Relaxed structures from a DFT study of As on In's site at the coherent twin boundary on (111) in InP (F-43m); a rotation twin

They can include metastable forms, forms that only their symmetry keeps from distorting, and reference structures, such as a clean host or a free molecule. Many lattices were held, and may come from another functional. Learned potentials proposed many of the starting structures, and made any amorphous part.

A periodic cell with the fault and a point defect at one site (1 As, 119 In and 120 P atoms), relaxed in r2SCAN:
240
Lattice="12.6145 -7.283 0 0 14.566 0 0 0 34.3467" pbc="T T T"
P 0.001 -0.001 2.538
P 6.307 -3.641 2.565
P 10.512 -3.644 2.566
P 4.206 0.001 2.566
P 8.411 -0.001 2.565
P 2.106 3.639 2.566
P 6.311 3.641 2.565
P 10.516 3.64 2.566
P 0.002 7.28 2.565
P 4.207 7.282 2.565
P 8.411 7.284 2.566
P 2.102 10.923 2.566
In 8.408 -4.855 3.425
In 2.103 -1.214 3.417
In 6.308 -1.214 3.424
In 10.513 -1.215 3.424
In 0.001 2.426 3.417
In 4.209 2.428 3.425
In 8.412 2.426 3.424
In 2.105 6.068 3.424
In 6.309 6.069 3.424
In 10.514 6.069 3.417
In 0.002 9.707 3.425
In 4.206 9.71 3.424
P 8.41 -4.855 5.999
P 2.102 -1.213 5.994
P 6.307 -1.214 5.998
P 10.512 -1.214 5.998
P 0 2.427 5.994
P 4.205 2.427 5.999
P 8.411 2.428 5.998
P 2.103 6.069 5.998
P 6.308 6.069 5.998
P 10.514 6.07 5.994
P 0.001 9.711 5.999
P 4.205 9.711 5.998
In 10.514 -6.07 6.859
In 4.204 -2.427 6.861
In 8.41 -2.427 6.861
In 2.102 1.213 6.859
In 6.308 1.214 6.861
In 10.513 1.214 6.861
In 0 4.854 6.86
In 4.206 4.856 6.861
In 8.412 4.856 6.86
In 2.103 8.496 6.861
In 6.307 8.497 6.861
In 0.001 12.14 6.859
P 10.511 -6.068 9.441
P 4.204 -2.427 9.442
P 8.409 -2.427 9.442
P 2.102 1.214 9.44
P 6.307 1.214 9.442
P 10.512 1.214 9.442
P -0.001 4.856 9.442
P 4.204 4.856 9.442
P 8.409 4.856 9.442
P 2.102 8.497 9.442
P 6.307 8.497 9.442
P 0 12.139 9.441
In 8.409 -4.855 10.298
In 2.102 -1.213 10.298
In 6.306 -1.213 10.299
In 10.511 -1.213 10.299
In -0.001 2.428 10.298
In 4.204 2.428 10.298
In 8.409 2.428 10.299
In 2.102 6.069 10.299
In 6.307 6.07 10.299
In 10.512 6.07 10.298
In 0 9.711 10.298
In 4.204 9.711 10.299
P 8.41 -4.855 12.873
P 2.102 -1.213 12.873
P 6.307 -1.213 12.873
P 10.512 -1.213 12.873
P 0 2.428 12.872
P 4.204 2.428 12.873
P 8.41 2.428 12.873
P 2.102 6.07 12.873
P 6.307 6.07 12.873
P 10.512 6.07 12.872
P 0 9.711 12.873
P 4.204 9.711 12.873
In 6.307 -3.641 13.73
In 10.512 -3.641 13.73
In 0 0 13.73
In 4.204 0 13.731
In 8.409 0 13.731
In 2.102 3.642 13.73
In 6.307 3.642 13.73
In 10.512 3.642 13.73
In 0 7.284 13.73
In 4.205 7.283 13.731
In 8.409 7.283 13.73
In 2.102 10.925 13.731
P 6.308 -3.642 16.305
P 10.513 -3.642 16.306
P 0.001 0 16.306
P 4.206 0 16.306
P 8.41 0 16.306
P 2.103 3.641 16.306
P 6.308 3.641 16.305
P 10.513 3.641 16.306
P 0.001 7.283 16.305
P 4.206 7.283 16.306
P 8.411 7.283 16.306
P 2.103 10.924 16.306
In 10.513 -6.07 17.164
In 4.206 -2.428 17.164
In 8.41 -2.428 17.164
In 2.103 1.214 17.164
In 6.308 1.214 17.164
In 10.513 1.213 17.164
In 0.001 4.855 17.164
In 4.206 4.855 17.164
In 8.411 4.855 17.164
In 2.103 8.497 17.164
In 6.308 8.497 17.164
In 0.001 12.138 17.164
P 10.514 -6.07 19.74
P 4.207 -2.428 19.74
P 8.412 -2.429 19.739
P 2.104 1.213 19.739
P 6.309 1.213 19.739
P 10.514 1.213 19.739
P 0.002 4.854 19.739
P 4.207 4.854 19.739
P 8.412 4.854 19.739
P 2.104 8.496 19.739
P 6.309 8.496 19.739
P 0.002 12.137 19.739
In 8.412 -4.857 20.598
In 2.104 -1.215 20.598
In 6.309 -1.215 20.597
In 10.514 -1.215 20.597
In 0.002 2.426 20.597
In 4.207 2.426 20.598
In 8.412 2.427 20.597
In 2.104 6.068 20.597
In 6.309 6.068 20.597
In 10.514 6.068 20.597
In 0.002 9.71 20.598
In 4.207 9.71 20.597
P 8.413 -4.857 23.172
P 2.105 -1.215 23.172
P 6.31 -1.215 23.172
P 10.515 -1.216 23.171
P 0.003 2.426 23.172
P 4.208 2.426 23.172
P 8.413 2.426 23.171
P 2.106 6.067 23.171
P 6.311 6.068 23.171
P 10.515 6.067 23.172
P 0.003 9.709 23.172
P 4.208 9.709 23.172
In 6.31 -3.643 24.034
In 10.515 -3.643 24.034
In 0.003 -0.002 24.035
In 4.208 -0.002 24.035
In 8.413 -0.002 24.034
In 2.105 3.64 24.034
In 6.311 3.64 24.033
In 10.515 3.64 24.034
In 0.003 7.281 24.034
In 4.208 7.281 24.034
In 8.413 7.281 24.034
In 2.106 10.923 24.035
P 6.312 -3.644 26.616
P 10.517 -3.644 26.616
P 0.004 -0.002 26.617
P 4.209 -0.003 26.616
P 8.414 -0.003 26.615
P 2.107 3.639 26.616
P 6.312 3.639 26.615
P 10.516 3.639 26.616
P 0.004 7.28 26.615
P 4.209 7.281 26.615
P 8.414 7.28 26.616
P 2.107 10.922 26.616
In 8.415 -4.858 27.473
In 2.107 -1.216 27.473
In 6.312 -1.217 27.472
In 10.517 -1.216 27.472
In 0.005 2.425 27.473
In 4.21 2.425 27.473
In 8.414 2.425 27.472
In 2.107 6.067 27.472
In 6.312 6.066 27.472
In 10.516 6.067 27.472
In 0.005 9.708 27.473
In 4.21 9.708 27.472
P 8.416 -4.859 30.049
P 2.107 -1.217 30.048
P 6.312 -1.217 30.047
P 10.515 -1.215 30.046
P 0.004 2.427 30.048
P 4.207 2.424 30.048
P 8.413 2.423 30.046
P 2.108 6.068 30.046
P 6.31 6.067 30.046
P 10.514 6.066 30.048
P 0.004 9.71 30.048
P 4.21 9.707 30.047
In 10.521 -6.074 30.907
In 4.211 -2.431 30.903
In 8.415 -2.431 30.905
In 2.103 1.21 30.907
In 6.31 1.211 30.905
In 10.517 1.213 30.905
In 0.004 4.856 30.903
In 4.208 4.852 30.905
In 8.411 4.851 30.902
In 2.106 8.496 30.905
In 6.313 8.494 30.905
In 0.004 12.14 30.907
P 10.537 -6.084 33.488
P 4.207 -2.429 33.478
P 8.415 -2.433 33.48
P 2.087 1.202 33.487
P 6.308 1.21 33.48
P 10.516 1.214 33.48
P 0.003 4.853 33.478
P 4.207 4.852 33.48
P 8.413 4.853 33.478
P 2.106 8.498 33.48
P 6.314 8.495 33.48
P 0.002 12.158 33.487
In 6.311 -3.644 34.336
In 10.52 -3.647 34.338
As 0.004 -0.002 34.336
In 4.203 -0.003 34.338
In 8.413 -0.003 34.336
In 2.102 3.638 34.338
In 6.309 3.638 34.336
In 10.515 3.643 34.338
In 0.004 7.283 34.336
In 4.209 7.281 34.336
In 8.418 7.278 34.338
In 2.104 10.927 34.338
